Relaxed structures from a DFT study of an adatom of Hf on free-standing monolayer 1T-HfSe2

They can include metastable forms and reference structures, such as a clean host or a free molecule. Learned potentials proposed many of the starting structures, and made any amorphous part.

A slab (Hf37Se72, charge +1, net moment 3 μB), relaxed in r2SCAN+rVV10:
109
Lattice="22.5286 0 0 -11.2643 19.5103 0 0 0 19" pbc="T T F"
Se 1.858 1.08 7.523
Se 5.622 1.082 7.48
Se 9.388 1.081 7.464
Se 13.154 1.081 7.481
Se 16.919 1.08 7.524
Se -0.012 4.319 7.524
Se 3.78 4.349 7.451
Se 7.511 4.336 7.461
Se 11.265 4.336 7.461
Se 14.996 4.349 7.451
Se 18.788 4.319 7.524
Se -1.876 7.568 7.497
Se 1.872 7.578 7.481
Se 5.634 7.587 7.462
Se 9.388 7.587 7.461
Se 13.142 7.587 7.461
Se 16.905 7.578 7.48
Se -3.75 10.834 7.468
Se -0.002 10.834 7.469
Se 3.754 10.84 7.464
Se 7.511 10.837 7.461
Se 11.265 10.837 7.461
Se 15.022 10.839 7.463
Se -5.633 14.095 7.468
Se -1.876 14.09 7.463
Se 1.881 14.096 7.469
Se 5.637 14.101 7.481
Se 9.388 14.062 7.451
Se 13.139 14.1 7.479
Se -3.759 17.342 7.468
Se 0.007 17.342 7.469
Se -7.525 17.352 7.496
Se 3.773 17.352 7.498
Se 7.518 17.362 7.524
Se 11.258 17.362 7.523
Se 20.652 1.083 7.59
Hf 1.973 3.306 8.985
Hf 5.667 3.251 9.038
Hf 9.388 3.255 9.018
Hf 13.109 3.251 9.038
Hf 16.803 3.305 8.985
Hf 3.773 6.532 9.038
Hf 7.517 6.507 9.024
Hf 11.259 6.507 9.023
Hf 15.004 6.532 9.038
Hf 9.388 9.747 9.023
Hf -5.631 9.764 9.021
Hf -1.876 9.757 9.03
Hf 1.879 9.764 9.022
Hf 5.636 9.753 9.018
Hf 13.14 9.752 9.017
Hf -7.5 13.002 9.02
Hf -3.75 13.008 9.02
Hf -0.002 13.008 9.021
Hf 3.748 13.002 9.023
Hf 7.493 12.976 9.038
Hf 11.283 12.976 9.037
Hf 9.388 16.147 8.984
Hf -5.628 16.256 9.029
Hf -1.876 16.255 9.021
Hf 1.875 16.256 9.031
Hf -3.746 19.506 9.021
Hf -0.007 19.506 9.022
Hf 3.779 0.002 9.059
Hf 14.998 0.002 9.06
Hf -1.876 3.293 9.076
Hf 0.015 6.521 9.06
Hf 18.761 6.521 9.059
Hf -9.377 16.237 9.058
Hf 5.624 16.238 9.061
Hf -11.226 19.489 9.075
Hf 7.476 19.49 9.077
Se 3.778 2.186 10.597
Se 7.521 2.163 10.587
Se 11.254 2.163 10.587
Se 14.998 2.187 10.598
Se -1.876 5.428 10.639
Se 1.907 5.429 10.597
Se 5.642 5.424 10.583
Se 9.388 5.418 10.579
Se 13.134 5.424 10.582
Se 16.869 5.429 10.597
Se -3.757 8.681 10.598
Se 0.004 8.681 10.599
Se 3.758 8.682 10.587
Se 7.51 8.671 10.579
Se 11.267 8.671 10.579
Se 15.019 8.683 10.586
Se -5.628 11.924 10.581
Se -1.876 11.925 10.581
Se 1.876 11.924 10.583
Se 5.624 11.915 10.587
Se 9.388 11.912 10.582
Se 13.152 11.915 10.586
Se 7.517 15.145 10.597
Se 11.26 15.145 10.596
Se -7.501 15.166 10.597
Se -3.751 15.173 10.581
Se -0.002 15.173 10.582
Se 3.748 15.166 10.599
Se -9.378 18.421 10.638
Se -5.621 18.423 10.597
Se -1.877 18.423 10.582
Se 1.868 18.423 10.599
Se 5.626 18.422 10.64
Se 0.161 2.258 10.724
Se 18.615 2.26 10.725
Se 9.389 18.241 10.724
Hf 20.652 1.083 11.549

A slab (Hf37Se72, charge +1, net moment 1 μB), relaxed in r2SCAN+rVV10:
109
Lattice="22.5286 0 0 -11.2643 19.5103 0 0 0 19" pbc="T T F"
Se 5.623 1.068 7.743
Se 9.389 1.071 7.696
Se 13.151 1.076 7.744
Se 3.766 4.331 7.731
Se 7.511 4.327 7.68
Se 11.272 4.331 7.686
Se 15.016 4.339 7.732
Se 1.861 7.58 7.739
Se 5.627 7.586 7.679
Se 9.39 7.589 7.665
Se 13.151 7.587 7.686
Se 16.908 7.586 7.741
Se -3.749 10.837 7.716
Se 0.003 10.836 7.716
Se 3.749 10.846 7.693
Se 7.511 10.85 7.682
Se 11.274 10.844 7.683
Se 15.032 10.846 7.696
Se -5.628 14.094 7.719
Se -1.874 14.09 7.702
Se 1.885 14.093 7.718
Se 5.633 14.112 7.744
Se 9.4 14.086 7.737
Se 13.152 14.107 7.746
Se -3.755 17.338 7.718
Se 0.008 17.34 7.718
Se -1.872 7.57 7.795
Se -7.517 17.347 7.797
Se 3.775 17.348 7.8
Se 1.886 1.058 7.872
Se 16.885 1.082 7.875
Se -0.013 4.333 7.875
Se 18.77 4.349 7.873
Se 11.292 17.347 7.873
Se 7.508 17.355 7.881
Se 20.651 1.085 8.572
Hf 9.381 3.268 9.243
Hf 7.518 6.512 9.225
Hf 11.253 6.511 9.23
Hf 5.649 9.749 9.24
Hf 9.386 9.747 9.228
Hf 13.126 9.755 9.244
Hf 7.538 0.001 9.273
Hf 11.237 0.003 9.274
Hf 1.971 3.289 9.348
Hf 5.666 3.262 9.28
Hf 13.097 3.267 9.289
Hf 3.787 6.521 9.281
Hf 14.985 6.536 9.288
Hf -5.647 9.78 9.273
Hf -1.871 9.783 9.278
Hf 1.903 9.775 9.274
Hf -7.495 12.983 9.276
Hf -3.745 13.011 9.262
Hf 0.001 13.009 9.26
Hf 3.752 12.978 9.278
Hf 7.512 12.975 9.286
Hf 11.273 12.975 9.285
Hf -5.608 16.247 9.287
Hf 1.858 16.243 9.282
Hf -1.874 16.251 9.262
Hf 16.782 3.319 9.368
Hf -3.795 6.596 9.361
Hf 0.06 6.585 9.372
Hf -9.336 16.182 9.369
Hf 5.593 16.169 9.378
Hf 9.405 16.162 9.356
Hf -7.418 19.507 9.367
Hf 3.656 19.502 9.365
Hf -1.895 3.561 9.484
Hf -11.007 19.361 9.527
Hf 7.234 19.372 9.485
Se 7.543 2.169 10.822
Se 11.236 2.17 10.826
Se 5.665 5.437 10.818
Se 9.386 5.427 10.793
Se 13.108 5.441 10.825
Se 3.777 8.695 10.819
Se 7.519 8.667 10.794
Se 11.259 8.67 10.795
Se 15.006 8.696 10.826
Se -5.618 11.928 10.837
Se -1.872 11.94 10.833
Se 1.872 11.927 10.836
Se 5.625 11.894 10.823
Se 9.391 11.888 10.823
Se 13.161 11.894 10.825
Se -3.732 15.163 10.836
Se -0.013 15.163 10.834
Se -1.875 18.415 10.837
Se 3.853 2.191 10.898
Se 14.928 2.189 10.898
Se 1.947 5.487 10.892
Se 16.835 5.492 10.896
Se -3.762 8.74 10.875
Se 0.015 8.736 10.878
Se -7.453 15.131 10.881
Se 3.707 15.132 10.883
Se 7.488 15.084 10.899
Se 11.298 15.078 10.904
Se -5.565 18.402 10.879
Se 1.815 18.401 10.879
Se -1.884 5.587 11.04
Se 5.487 18.352 11.043
Se 0.291 2.318 11.136
Se 18.511 2.325 11.133
Se 9.408 18.103 11.136
Se -9.231 18.339 11.057
Hf 20.663 1.079 11.335

A slab (Hf37Se72, charge +1, net moment 1 μB), relaxed in r2SCAN+rVV10:
109
Lattice="22.5286 0 0 -11.2643 19.5103 0 0 0 19" pbc="T T F"
Se 5.639 1.077 7.733
Se 9.385 1.078 7.678
Se 13.147 1.081 7.683
Se 16.891 1.089 7.734
Se 3.735 4.326 7.738
Se 7.5 4.333 7.676
Se 11.264 4.338 7.661
Se 15.026 4.335 7.683
Se 18.784 4.334 7.743
Se -1.873 7.585 7.713
Se 1.878 7.583 7.712
Se 5.624 7.594 7.688
Se 9.386 7.599 7.676
Se 13.148 7.594 7.678
Se 16.907 7.594 7.693
Se -3.753 10.844 7.714
Se 0.003 10.839 7.696
Se 3.761 10.844 7.712
Se 11.274 10.839 7.733
Se 7.509 10.864 7.739
Se 15.027 10.858 7.742
Se -1.88 14.089 7.714
Se 1.883 14.091 7.714
Se -3.766 17.328 7.741
Se 0.001 17.332 7.693
Se 3.763 17.337 7.743
Se 0.003 4.317 7.797
Se -5.643 14.099 7.795
Se 5.651 14.1 7.798
Se 1.861 1.08 7.884
Se 20.644 1.098 7.876
Se 9.383 14.11 7.883
Se 13.167 14.1 7.874
Se -7.505 17.319 7.875
Se 7.495 17.344 7.877
Se 11.263 17.345 8.573
Hf 11.258 0.017 9.239
Hf 9.393 3.261 9.222
Hf 13.128 3.262 9.228
Hf 7.524 6.498 9.234
Hf 11.261 6.497 9.222
Hf 15.002 6.504 9.24
Hf 7.543 0.012 9.279
Hf 14.973 0.017 9.289
Hf 5.661 3.271 9.28
Hf 16.86 3.286 9.289
Hf -3.773 6.533 9.27
Hf 0.006 6.531 9.277
Hf 3.777 6.524 9.271
Hf -5.622 9.736 9.271
Hf 5.627 9.728 9.271
Hf 9.387 9.726 9.28
Hf 13.149 9.725 9.28
Hf -1.87 9.758 9.257
Hf 1.875 9.76 9.254
Hf -3.73 12.994 9.282
Hf 0.002 13.001 9.256
Hf 3.735 12.993 9.278
Hf -1.854 16.262 9.27
Hf 1.846 16.262 9.271
Hf 3.85 0.033 9.354
Hf 18.657 0.07 9.37
Hf -1.921 3.349 9.365
Hf 1.935 3.331 9.374
Hf -7.46 12.936 9.367
Hf 7.47 12.921 9.375
Hf 11.283 12.913 9.353
Hf -5.543 16.253 9.366
Hf 5.529 16.252 9.365
Hf -0.025 0.311 9.487
Hf -9.132 16.113 9.535
Hf 9.108 16.127 9.489
Se 7.541 2.187 10.817
Se 11.26 2.178 10.79
Se 14.981 2.192 10.824
Se 5.653 5.444 10.816
Se 9.393 5.418 10.789
Se 13.132 5.42 10.79
Se 16.878 5.448 10.824
Se 7.5 8.643 10.816
Se 11.265 8.637 10.817
Se 15.034 8.644 10.82
Se -3.743 8.678 10.833
Se 0.004 8.692 10.828
Se 3.749 8.677 10.83
Se -1.857 11.913 10.831
Se 1.863 11.912 10.829
Se 0.001 15.164 10.833
Se -1.845 18.43 10.82
Se 1.845 18.431 10.824
Se 3.822 2.236 10.894
Se 18.708 2.243 10.899
Se -1.887 5.492 10.876
Se 1.891 5.487 10.877
Se 9.363 11.833 10.895
Se 13.172 11.827 10.9
Se -5.576 11.878 10.876
Se 5.582 11.88 10.878
Se 3.689 15.15 10.876
Se -3.688 15.151 10.876
Se 5.536 18.449 10.899
Se -5.533 18.45 10.9
Se -0.009 2.337 11.043
Se 7.36 15.101 11.044
Se 11.287 14.854 11.139
Se -7.352 15.085 11.059
Se -9.094 18.569 11.141
Se 9.118 18.584 11.137
Hf 11.271 17.341 11.339

A slab (Hf37Se72, charge +2, net moment 2 μB), relaxed in HSE06:
109
Lattice="22.623 0 0 -11.3115 19.5921 0 0 0 19" pbc="T T F"
Se 5.647 1.082 7.728
Se 9.428 1.084 7.681
Se 13.208 1.082 7.728
Se 7.54 4.349 7.682
Se 11.316 4.348 7.682
Se 3.779 4.356 7.732
Se 15.076 4.356 7.731
Se 1.878 7.611 7.729
Se 5.653 7.616 7.682
Se 9.428 7.617 7.667
Se 13.203 7.616 7.682
Se 16.977 7.61 7.728
Se -3.768 10.878 7.69
Se 0 10.878 7.69
Se 3.77 10.884 7.682
Se 7.541 10.887 7.683
Se 11.314 10.886 7.682
Se 15.085 10.883 7.681
Se -1.884 14.148 7.67
Se 9.427 14.139 7.732
Se -5.658 14.151 7.69
Se 1.89 14.151 7.69
Se 5.659 14.159 7.729
Se 13.196 14.158 7.728
Se -3.773 17.414 7.69
Se 0.006 17.414 7.69
Se -1.884 7.598 7.776
Se -7.556 17.422 7.776
Se 3.789 17.422 7.777
Se 1.878 1.079 7.877
Se 16.975 1.079 7.874
Se -0.008 4.349 7.875
Se 18.864 4.349 7.874
Se 7.54 17.422 7.876
Se 11.315 17.423 7.877
Se 20.739 1.086 8.589
Hf 9.428 3.276 9.241
Hf 7.556 6.536 9.237
Hf 11.3 6.536 9.237
Hf 5.668 9.788 9.242
Hf 9.428 9.778 9.237
Hf 13.188 9.787 9.241
Hf -3.76 13.065 9.233
Hf -0.007 13.064 9.234
Hf -1.884 16.314 9.233
Hf 2.012 3.336 9.347
Hf 5.712 3.277 9.287
Hf 13.145 3.277 9.287
Hf 16.845 3.334 9.345
Hf -3.818 6.631 9.35
Hf 0.05 6.632 9.35
Hf 3.811 6.569 9.287
Hf 15.045 6.568 9.287
Hf -5.667 9.825 9.253
Hf -1.884 9.829 9.257
Hf 1.899 9.825 9.253
Hf -7.519 13.033 9.252
Hf 3.752 13.033 9.253
Hf 7.527 13.005 9.287
Hf 11.329 13.005 9.287
Hf -9.36 16.231 9.35
Hf 9.428 16.18 9.348
Hf -5.624 16.307 9.256
Hf 1.856 16.307 9.258
Hf -7.426 19.581 9.35
Hf -3.736 19.586 9.253
Hf -0.032 19.586 9.253
Hf 5.592 16.231 9.351
Hf 3.658 19.581 9.35
Hf -1.884 3.588 9.489
Hf -11.028 19.427 9.492
Hf 7.261 19.428 9.489
Se 7.574 2.17 10.82
Se 11.282 2.17 10.82
Se 9.428 5.445 10.798
Se 5.689 5.458 10.823
Se 13.167 5.458 10.823
Se 3.784 8.735 10.82
Se 7.547 8.703 10.798
Se 11.309 8.703 10.798
Se 15.072 8.735 10.82
Se 5.637 11.946 10.821
Se 9.428 11.934 10.823
Se 13.218 11.946 10.82
Se -5.641 11.978 10.816
Se -1.884 11.992 10.81
Se 1.874 11.978 10.817
Se -3.751 15.225 10.81
Se -0.017 15.225 10.811
Se -1.884 18.486 10.816
Se 3.861 2.192 10.885
Se 14.996 2.192 10.885
Se 1.946 5.508 10.885
Se 16.91 5.508 10.885
Se -3.779 8.778 10.861
Se 0.012 8.778 10.862
Se -7.482 15.191 10.861
Se 3.714 15.191 10.862
Se 7.513 15.151 10.886
Se 11.343 15.151 10.886
Se -5.586 18.474 10.861
Se 1.819 18.474 10.862
Se -1.884 5.622 11.032
Se -9.266 18.41 11.033
Se 5.5 18.411 11.032
Se 0.274 2.334 11.154
Se 18.581 2.333 11.152
Se 9.427 18.186 11.154
Hf 20.739 1.087 11.333

A slab (Hf37Se72, charge +2), relaxed in HSE06:
109
Lattice="22.623 0 0 -11.3115 19.5921 0 0 0 19" pbc="T T F"
Se 1.909 1.103 7.37
Se 5.707 1.134 7.37
Se 9.433 1.107 7.404
Se 13.19 1.106 7.404
Se 16.917 1.134 7.37
Se 20.714 1.102 7.371
Se 0 4.321 7.416
Se 3.835 4.377 7.371
Se 7.561 4.366 7.42
Se 11.312 4.365 7.428
Se 15.062 4.366 7.419
Se 18.788 4.376 7.37
Se -1.891 7.613 7.382
Se 1.893 7.613 7.383
Se 5.675 7.617 7.406
Se 9.435 7.615 7.429
Se 13.188 7.615 7.429
Se 16.949 7.617 7.404
Se -3.777 10.881 7.38
Se 0.001 10.883 7.368
Se 3.778 10.881 7.381
Se 7.553 10.87 7.406
Se 11.312 10.862 7.42
Se 15.07 10.87 7.405
Se -5.665 14.147 7.382
Se 5.665 14.147 7.383
Se 9.44 14.083 7.371
Se 13.183 14.083 7.371
Se -1.887 14.151 7.368
Se 1.887 14.151 7.368
Se -7.57 17.432 7.416
Se -3.773 17.424 7.382
Se 0 17.423 7.38
Se 3.773 17.424 7.382
Se 7.57 17.432 7.416
Se 11.311 17.387 7.371
Hf 0.001 -0.001 8.826
Hf 3.887 0.077 8.853
Hf 18.737 0.077 8.855
Hf 2.01 3.328 8.854
Hf 20.613 3.328 8.855
Hf 0.001 6.544 8.937
Hf -5.649 9.8 8.948
Hf -1.878 9.807 8.928
Hf 1.878 9.807 8.929
Hf 5.65 9.8 8.949
Hf -3.757 13.063 8.928
Hf 0 13.062 8.929
Hf 3.758 13.063 8.929
Hf 9.435 16.188 8.855
Hf 13.189 16.187 8.855
Hf -5.645 16.321 8.937
Hf -1.879 16.316 8.928
Hf 1.88 16.315 8.928
Hf 5.645 16.321 8.937
Hf 0 19.585 8.948
Hf 5.731 3.309 8.997
Hf 9.449 3.271 8.992
Hf 13.175 3.271 8.992
Hf 16.892 3.309 8.996
Hf 7.558 6.547 8.993
Hf 11.312 6.531 9.008
Hf 15.067 6.547 8.992
Hf -3.782 6.58 8.959
Hf 3.783 6.58 8.961
Hf 9.42 9.774 8.993
Hf 13.204 9.774 8.993
Hf -7.504 13.027 8.96
Hf 7.504 13.027 8.961
Hf 11.312 12.974 8.997
Hf -3.722 19.578 8.959
Hf 3.723 19.578 8.959
Se 3.771 2.177 10.488
Se 7.55 2.166 10.536
Se 11.312 2.159 10.54
Se 15.074 2.166 10.536
Se 18.852 2.178 10.49
Se -1.896 5.429 10.483
Se 1.896 5.429 10.483
Se 5.651 5.455 10.537
Se 16.973 5.455 10.536
Se -3.76 8.72 10.513
Se 0 8.705 10.493
Se 3.76 8.721 10.515
Se 7.526 8.716 10.541
Se 15.098 8.716 10.541
Se -5.639 11.976 10.514
Se -1.882 11.975 10.49
Se 1.882 11.975 10.491
Se 5.639 11.976 10.515
Se 9.412 11.971 10.537
Se 13.211 11.971 10.536
Se -7.558 15.236 10.483
Se -3.772 15.24 10.493
Se 0 15.235 10.49
Se 3.773 15.24 10.493
Se 7.558 15.236 10.483
Se 11.312 15.238 10.49
Se -5.662 18.521 10.482
Se -1.879 18.489 10.514
Se 1.879 18.489 10.514
Se 5.662 18.521 10.483
Se 0 2.278 10.566
Se 9.425 5.441 10.555
Se 13.199 5.441 10.554
Se 11.312 8.71 10.555
Se -9.339 18.455 10.567
Se 9.337 18.453 10.566
Hf -0.002 0 11.632

A slab (Hf37Se72, charge +2, net moment 2 μB), relaxed in HSE06:
109
Lattice="22.623 0 0 -11.3115 19.5921 0 0 0 19" pbc="T T F"
Se 15.021 4.367 7.417
Se 13.174 7.614 7.438
Se 16.963 7.609 7.433
Se -3.766 10.881 7.424
Se 0.006 10.885 7.448
Se 11.294 10.869 7.439
Se 15.073 10.879 7.418
Se 9.404 14.089 7.419
Se 13.185 14.149 7.431
Se -5.655 14.153 7.422
Se -1.875 14.154 7.438
Se -3.765 17.42 7.443
Se 1.877 1.12 7.498
Se 5.656 1.103 7.474
Se 9.429 1.093 7.469
Se 13.205 1.085 7.484
Se 16.995 1.074 7.525
Se 20.711 1.076 7.548
Se 0.017 4.331 7.505
Se 18.84 4.325 7.473
Se 3.813 4.381 7.456
Se 7.536 4.358 7.483
Se 11.293 4.351 7.464
Se -1.885 7.603 7.456
Se 1.896 7.612 7.481
Se 5.654 7.615 7.486
Se 9.41 7.611 7.472
Se 3.775 10.885 7.475
Se 7.528 10.872 7.469
Se 1.894 14.161 7.467
Se 5.657 14.159 7.489
Se -7.553 17.423 7.45
Se 0.015 17.416 7.465
Se 3.79 17.427 7.499
Se 7.541 17.448 7.528
Se 11.277 17.414 7.47
Hf 16.815 3.322 8.931
Hf 9.397 16.162 8.931
Hf -11.238 19.544 8.937
Hf -1.892 3.342 8.956
Hf 9.428 3.264 9.036
Hf 13.137 3.262 9.037
Hf 2.044 3.359 8.978
Hf 11.298 6.536 9.029
Hf 0.001 6.58 9.03
Hf 15.05 6.573 9.009
Hf 18.823 6.572 9.016
Hf -5.66 9.812 8.973
Hf -1.889 9.814 8.991
Hf 1.879 9.819 9.014
Hf 5.654 9.798 9.041
Hf 9.425 9.782 9.032
Hf 13.19 9.791 8.988
Hf -7.528 13.048 8.971
Hf 7.506 13.009 9.044
Hf 11.333 13.011 9.011
Hf -3.764 13.064 8.981
Hf -0.003 13.07 9.009
Hf 3.754 13.067 9.028
Hf -5.64 16.314 8.985
Hf -1.879 16.32 9.006
Hf 1.886 16.328 9.04
Hf 13.222 16.277 9.012
Hf -7.492 19.569 9.025
Hf -3.751 19.576 9.009
Hf -0.003 19.577 9.024
Hf 15.066 0.002 9.058
Hf 5.72 3.261 9.066
Hf 7.55 6.536 9.059
Hf 3.799 6.589 9.07
Hf 5.647 16.314 9.059
Hf 7.528 19.587 9.118
Se 16.934 5.455 10.544
Se -5.658 11.972 10.539
Se 11.307 15.207 10.542
Se 3.766 2.178 10.584
Se 7.549 2.156 10.605
Se 11.302 2.169 10.599
Se 15.072 2.211 10.588
Se -1.894 5.439 10.574
Se 1.883 5.434 10.589
Se 5.659 5.443 10.61
Se 9.432 5.438 10.599
Se 13.194 5.452 10.572
Se -3.781 8.718 10.557
Se -0.015 8.718 10.58
Se 3.756 8.724 10.611
Se 7.54 8.713 10.601
Se 11.321 8.712 10.576
Se 15.083 8.724 10.553
Se -1.897 11.971 10.555
Se 1.872 11.975 10.582
Se 5.643 11.97 10.605
Se 9.434 11.965 10.575
Se 13.213 11.966 10.553
Se -7.536 15.226 10.554
Se -3.778 15.23 10.553
Se -0.009 15.234 10.579
Se 3.767 15.234 10.607
Se 7.567 15.218 10.591
Se -9.433 18.499 10.565
Se -5.653 18.486 10.574
Se -1.891 18.493 10.578
Se 1.878 18.505 10.604
Se 0.048 2.196 10.7
Se 18.713 2.338 10.7
Se 9.501 18.317 10.697
Se 5.656 18.506 10.651
Hf 20.643 1.041 11.583

A slab (Hf37Se72, charge +2), relaxed in HSE06:
109
Lattice="22.623 0 0 -11.3115 19.5921 0 0 0 19" pbc="T T F"
Se 5.64 1.081 7.72
Se 9.422 1.088 7.665
Se 13.204 1.092 7.709
Se 3.78 4.36 7.721
Se 7.542 4.353 7.669
Se 11.32 4.358 7.678
Se 15.083 4.369 7.738
Se 1.872 7.611 7.72
Se 5.656 7.62 7.669
Se 9.435 7.623 7.667
Se 13.209 7.623 7.699
Se 16.976 7.613 7.749
Se -3.773 10.877 7.7
Se -0.007 10.874 7.685
Se 3.768 10.881 7.666
Se 7.549 10.889 7.677
Se 11.321 10.892 7.698
Se 15.084 10.885 7.703
Se -1.894 14.145 7.663
Se 1.885 14.146 7.669
Se 9.439 14.141 7.736
Se -5.664 14.151 7.699
Se 5.662 14.153 7.708
Se 13.196 14.159 7.748
Se -3.783 17.415 7.684
Se -0.004 17.417 7.669
Se -1.885 7.598 7.783
Se -7.561 17.426 7.782
Se 3.784 17.423 7.75
Se 1.878 1.082 7.874
Se 16.976 1.093 7.858
Se -0.009 4.354 7.873
Se 18.86 4.358 7.881
Se 7.549 17.419 7.857
Se 11.317 17.417 7.878
Se 20.734 1.087 8.59
Hf 7.57 0 9.244
Hf 9.423 3.279 9.229
Hf 7.554 6.537 9.226
Hf 11.297 6.537 9.243
Hf 1.9 9.822 9.244
Hf 5.667 9.786 9.229
Hf 9.425 9.78 9.242
Hf 3.748 13.027 9.233
Hf -3.763 13.066 9.239
Hf -0.011 13.064 9.22
Hf -1.889 16.316 9.219
Hf 1.849 16.306 9.226
Hf -0.041 19.59 9.233
Hf 1.999 3.334 9.339
Hf 5.703 3.281 9.272
Hf 13.142 3.281 9.283
Hf 3.809 6.565 9.272
Hf 15.043 6.575 9.306
Hf -5.663 9.825 9.271
Hf -1.883 9.829 9.263
Hf 13.188 9.791 9.264
Hf -7.519 13.038 9.27
Hf 7.527 13.006 9.282
Hf 11.33 13.004 9.305
Hf 5.582 16.218 9.327
Hf -5.627 16.313 9.262
Hf 3.641 19.582 9.327
Hf 3.879 0 9.353
Hf 16.847 3.355 9.353
Hf -3.807 6.628 9.359
Hf 0.054 6.627 9.354
Hf -9.36 16.244 9.358
Hf 9.442 16.176 9.352
Hf 7.234 19.413 9.435
Hf -1.881 3.584 9.502
Hf -11.036 19.432 9.497
Se 7.576 2.174 10.807
Se 11.279 2.167 10.807
Se 9.423 5.444 10.793
Se 5.689 5.461 10.812
Se 13.163 5.454 10.83
Se 3.786 8.739 10.807
Se 7.541 8.703 10.793
Se 11.303 8.702 10.809
Se 15.074 8.734 10.842
Se 5.632 11.949 10.806
Se 9.419 11.937 10.829
Se -5.638 11.984 10.831
Se -1.879 11.998 10.81
Se 1.875 11.984 10.802
Se 13.216 11.953 10.842
Se -3.747 15.232 10.809
Se -0.016 15.23 10.791
Se 3.708 15.194 10.839
Se -1.882 18.49 10.802
Se 1.816 18.471 10.839
Se 3.872 2.201 10.881
Se 14.992 2.183 10.871
Se 1.957 5.52 10.881
Se 16.917 5.496 10.904
Se -3.775 8.778 10.873
Se 0.017 8.781 10.861
Se -7.482 15.2 10.872
Se 7.5 15.156 10.871
Se 11.333 15.167 10.903
Se -5.585 18.482 10.86
Se -1.882 5.621 11.043
Se -9.272 18.418 11.042
Se 5.493 18.409 10.997
Se 18.581 2.274 11.143
Se 9.373 18.218 11.14
Se 0.309 2.363 11.164
Hf 20.789 1.116 11.337

A slab (Hf37Se72, charge +1, net moment 3 μB), relaxed in HSE06:
109
Lattice="22.623 0 0 -11.3115 19.5921 0 0 0 19" pbc="T T F"
Se 1.856 1.079 7.536
Se 5.642 1.084 7.485
Se 9.425 1.083 7.468
Se 13.209 1.084 7.485
Se 16.995 1.079 7.536
Se -0.024 4.335 7.536
Se 18.875 4.335 7.535
Se 3.791 4.367 7.453
Se 7.54 4.353 7.46
Se 11.311 4.353 7.459
Se 15.06 4.367 7.452
Se -1.886 7.601 7.507
Se 1.874 7.612 7.485
Se 5.654 7.621 7.46
Se 9.425 7.62 7.456
Se 13.197 7.621 7.459
Se 16.977 7.612 7.485
Se -3.766 10.882 7.478
Se -0.006 10.882 7.478
Se 3.764 10.888 7.468
Se 7.539 10.886 7.46
Se 11.312 10.886 7.46
Se 15.087 10.888 7.468
Se 9.425 14.126 7.453
Se -5.657 14.157 7.478
Se -1.886 14.151 7.474
Se 1.885 14.157 7.478
Se 5.657 14.164 7.485
Se 13.194 14.164 7.485
Se -7.558 17.426 7.507
Se -3.777 17.413 7.478
Se 0.005 17.413 7.478
Se 3.787 17.425 7.507
Se 7.546 17.446 7.536
Se 11.306 17.446 7.536
Se 20.737 1.089 7.606
Hf 1.97 3.316 8.98
Hf 5.688 3.264 9.038
Hf 9.426 3.268 9.016
Hf 13.163 3.265 9.038
Hf 16.881 3.315 8.979
Hf 7.546 6.535 9.02
Hf 11.305 6.535 9.02
Hf 3.785 6.561 9.038
Hf 15.066 6.561 9.038
Hf -5.655 9.806 9.028
Hf -1.886 9.798 9.042
Hf 1.883 9.806 9.029
Hf 5.657 9.795 9.016
Hf 9.425 9.79 9.02
Hf 13.194 9.795 9.016
Hf 7.522 13.034 9.039
Hf 11.329 13.034 9.038
Hf -7.533 13.059 9.029
Hf -3.768 13.064 9.033
Hf -0.004 13.064 9.033
Hf 3.761 13.059 9.029
Hf 9.426 16.228 8.98
Hf -5.655 16.327 9.042
Hf -1.886 16.324 9.033
Hf 1.883 16.327 9.043
Hf -3.764 19.587 9.029
Hf -0.008 19.587 9.029
Hf 3.788 0.005 9.068
Hf 15.064 0.004 9.067
Hf -1.886 3.292 9.117
Hf 0.012 6.545 9.067
Hf 18.839 6.545 9.067
Hf 5.65 16.31 9.068
Hf 13.201 16.31 9.067
Hf -11.29 19.58 9.116
Hf 7.518 19.58 9.117
Se 3.792 2.202 10.599
Se 7.552 2.177 10.589
Se 11.299 2.177 10.589
Se 15.059 2.202 10.598
Se 5.665 5.449 10.582
Se 9.426 5.443 10.577
Se 13.186 5.449 10.581
Se 1.917 5.451 10.598
Se 16.935 5.451 10.598
Se -3.777 8.717 10.607
Se 0.004 8.718 10.607
Se 3.775 8.719 10.589
Se 7.54 8.708 10.577
Se 11.311 8.708 10.577
Se 15.076 8.719 10.589
Se -5.656 11.974 10.591
Se -1.886 11.976 10.595
Se 1.884 11.974 10.592
Se 5.648 11.964 10.59
Se 9.426 11.962 10.582
Se 13.203 11.964 10.589
Se -7.536 15.23 10.607
Se -3.769 15.238 10.595
Se -0.003 15.238 10.595
Se 3.764 15.23 10.608
Se 7.55 15.208 10.598
Se 11.301 15.207 10.598
Se -5.646 18.504 10.608
Se -1.886 18.504 10.592
Se 1.874 18.505 10.607
Se 0.168 2.275 10.744
Se 18.683 2.275 10.745
Se -1.886 5.456 10.656
Se 9.426 18.31 10.745
Se -9.416 18.498 10.656
Se 5.644 18.498 10.656
Hf 20.737 1.089 11.548
